Relaxed structures: I4/mcm Ba3SiO5(001) on P21/c TaON(100)

1 cell of Ba3SiO5(001) on 2 of TaON(100), with [010] along [011]; the film is strained by +0.9% and −1.9% in the plane and +0.7% along its normal. The learned potential PET-MAD placed the film on the substrate, for up to three pairs of terminations. DFT then relaxed up to 6 Å on each side of the interface, with the rest of the substrate held and the rest of the film rigid, and the same atoms of each slab alone.

The interface (24 Ba, 32 N, 72 O, 8 Si and 32 Ta atoms), relaxed in r2SCAN+rVV10:
168
Lattice="5.0313 5.1739 0 -5.0313 5.1739 0 0 0 57.6" pbc="T T F"
O 1.349 2.797 7.023
O -3.862 5.383 7.024
O 1.169 5.383 7.024
O 1.348 7.971 7.023
Ta 0.358 3.987 8.169
Ta -2.874 6.575 8.166
Ta 2.157 6.575 8.166
Ta 0.358 9.161 8.169
N -1.252 2.757 8.759
N -1.264 5.346 8.757
N 3.767 5.346 8.757
N -1.252 7.931 8.759
N 1.22 2.645 9.511
N -3.737 5.233 9.511
N 1.295 5.233 9.511
N 1.22 7.819 9.511
Ta -0.277 1.399 10.126
Ta -2.238 3.986 10.123
Ta 2.793 3.986 10.123
Ta -0.277 6.573 10.126
O -1.636 2.288 11.251
O -0.88 4.875 11.25
O 4.152 4.875 11.25
O -1.636 7.462 11.251
O 0.858 1.373 11.904
O -3.372 3.96 11.903
O 1.659 3.96 11.903
O 0.857 6.547 11.904
Ta 0.225 4.829 13.008
Ta -2.74 7.416 13.008
Ta 2.291 7.416 13.008
Ta 0.225 10.003 13.008
N -1.226 3.582 13.739
N -1.29 6.169 13.739
N 3.742 6.169 13.739
N -1.226 8.756 13.739
N 1.226 3.473 14.298
N -3.742 6.06 14.298
N 1.29 6.06 14.298
N 1.226 8.647 14.298
Ta -0.225 2.226 15.03
Ta -2.291 4.813 15.03
Ta 2.74 4.813 15.03
Ta -0.225 7.4 15.03
O -1.652 3.083 16.154
O -0.864 5.67 16.154
O 4.168 5.67 16.154
O -1.652 8.257 16.154
O 0.864 2.208 16.772
O -3.379 4.795 16.772
O 1.652 4.795 16.772
O 0.864 7.382 16.772
Ta 0.225 0.478 17.896
Ta -2.74 3.065 17.896
Ta 2.291 3.065 17.896
Ta 0.225 5.652 17.896
N -1.29 1.818 18.627
N -1.226 4.405 18.627
N 3.805 4.405 18.627
N -1.29 6.992 18.627
N 1.29 1.709 19.186
N -3.805 4.296 19.186
N 1.226 4.296 19.186
N 1.29 6.883 19.186
Ta -0.225 3.049 19.918
Ta -2.291 5.636 19.918
Ta 2.74 5.636 19.918
Ta -0.225 8.223 19.918
O -0.859 1.32 21.029
O -1.642 3.913 21.049
O 3.355 3.893 21.02
O -0.847 6.486 21.028
O 0.861 3.015 21.666
O -3.357 5.622 21.677
O 1.631 5.601 21.664
O 0.889 8.208 21.671
Ta 0.258 1.306 22.782
Ta -2.724 3.895 22.806
Ta 2.224 3.884 22.79
Ta 0.24 6.468 22.78
N 3.813 5.2 23.364
N -1.307 7.805 23.395
N -1.265 2.632 23.473
N -1.195 5.234 23.513
N -3.778 5.146 24.132
N 1.242 7.732 24.127
N 1.25 2.542 24.158
N 1.269 5.149 24.15
Ta 2.825 6.506 24.677
Ta -0.324 9.072 24.666
Ta -2.2 6.486 24.751
Ta -0.244 3.917 25.035
O 3.881 5.196 25.875
O -1.21 7.779 25.922
O -1.585 2.532 25.999
O -1.591 5.144 26.008
O 0.648 3.875 26.67
Ba 2.812 4.22 27.968
Ba -1.47 3.549 28.311
O 2.295 6.452 29.707
O -0.207 1.933 30.107
O -1.625 5.402 30.075
O -1.618 8.178 30.093
Si -1.596 6.782 30.941
Si 3.414 6.768 30.863
Ba 0.837 9.456 31.044
Ba 0.94 4.257 31.1
O -1.966 2.886 31.843
O 3.509 5.502 31.928
O -0.264 6.784 31.931
O -2.856 6.777 32.025
Ba 0.168 1.628 33.731
O 0.877 4.201 33.688
Ba -1.655 4.926 33.723
Ba -1.616 8.645 33.75
O 0.866 9.41 33.725
Ba 1.596 6.806 33.753
O -1.667 2.94 35.61
O 3.419 5.483 35.606
O -2.947 6.765 35.582
O -0.336 6.829 35.579
Ba 0.875 4.209 36.584
Si -1.64 6.798 36.571
Si 3.39 6.796 36.592
Ba 0.875 9.383 36.577
O -0.336 1.649 37.583
O -1.609 5.483 37.556
O 2.085 6.766 37.582
O -1.669 8.114 37.554
Ba 1.572 1.628 39.411
Ba -1.635 3.501 39.408
O 0.876 4.208 39.41
Ba 3.388 4.919 39.409
Ba 0.176 6.792 39.41
O 0.876 9.384 39.413
O -0.336 1.655 41.237
O 2.084 6.765 41.24
O -1.612 5.483 41.263
O -1.667 8.114 41.268
Ba 0.875 4.209 42.235
Si -1.641 6.796 42.25
Si 3.391 6.798 42.228
Ba 0.875 9.383 42.241
O -1.669 2.94 43.211
O 3.422 5.483 43.214
O -2.946 6.766 43.239
O -0.336 6.823 43.24
Ba 0.176 1.618 45.068
Ba 3.397 3.501 45.066
O 0.876 4.21 45.07
Ba -1.643 4.919 45.067
Ba 1.572 6.802 45.068
O 0.876 9.382 45.068
O -1.724 2.922 46.906
O 3.469 5.488 46.906
O -2.935 6.708 46.867
O -0.34 6.889 46.872
Ba 0.876 4.21 47.837
Ba 0.877 9.383 47.781
Si -1.639 6.794 47.877
Si 3.39 6.793 47.935
O -0.273 1.758 48.82
O 2.027 6.654 48.83
O -1.517 5.498 48.867
O -1.765 8.082 48.876
Ba -3.615 6.401 50.522
Ba 0.333 7.193 50.526
O 0.863 9.387 50.57

The strained slab of I4/mcm Ba3SiO5(001) alone (24 Ba, 40 O and 8 Si atoms), relaxed in r2SCAN+rVV10:
72
Lattice="5.0313 5.1739 0 -5.0313 5.1739 0 0 0 35.84" pbc="T T F"
O 0.868 4.192 6.751
Ba 3.087 4.736 6.834
Ba -1.342 3.649 6.868
O -0.384 1.355 8.34
O 2.113 6.973 8.367
O -1.777 5.42 8.527
O -1.504 8.177 8.525
Si -1.645 6.799 9.398
Si 3.395 6.773 9.364
Ba 0.881 4.233 9.534
Ba 0.872 9.375 9.492
O -1.464 2.916 10.343
O 3.243 5.494 10.394
O -0.354 6.692 10.433
O -2.94 6.91 10.426
O 0.88 9.38 12.117
Ba 0.173 1.628 12.233
Ba 3.382 3.481 12.232
Ba -1.632 4.934 12.225
Ba 1.579 6.791 12.24
O 0.873 4.212 12.315
O -1.667 2.938 14.095
O 3.42 5.481 14.091
O -2.946 6.763 14.068
O -0.335 6.827 14.065
Ba 0.875 4.207 15.069
Si -1.64 6.796 15.056
Si 3.391 6.795 15.078
Ba 0.875 9.381 15.063
O -1.608 5.481 16.042
O -1.668 8.112 16.039
O -0.335 1.648 16.068
O 2.085 6.765 16.067
Ba 1.572 1.626 17.896
Ba -1.634 3.5 17.894
O 0.876 4.206 17.896
Ba 3.389 4.917 17.895
Ba 0.177 6.79 17.896
O 0.876 9.382 17.898
O -0.335 1.653 19.723
O -1.612 5.481 19.749
O 2.085 6.763 19.725
O -1.667 8.112 19.753
Ba 0.875 4.207 20.72
Si -1.64 6.795 20.735
Si 3.391 6.796 20.714
Ba 0.875 9.381 20.727
O -1.668 2.938 21.697
O 3.423 5.481 21.7
O -2.946 6.765 21.725
O -0.336 6.822 21.726
Ba 0.177 1.617 23.553
Ba 3.397 3.5 23.552
O 0.876 4.208 23.556
Ba -1.643 4.917 23.552
Ba 1.572 6.8 23.554
O 0.876 9.38 23.553
O -1.724 2.92 25.391
O 3.469 5.487 25.392
O -2.934 6.706 25.353
O -0.34 6.887 25.357
Ba 0.877 4.208 26.323
Ba 0.878 9.381 26.267
Si -1.638 6.792 26.363
Si 3.39 6.791 26.42
O -0.273 1.756 27.305
O 2.027 6.653 27.315
O -1.517 5.496 27.353
O -1.765 8.08 27.362
Ba -3.615 6.399 29.007
Ba 0.333 7.191 29.012
O 0.864 9.385 29.056
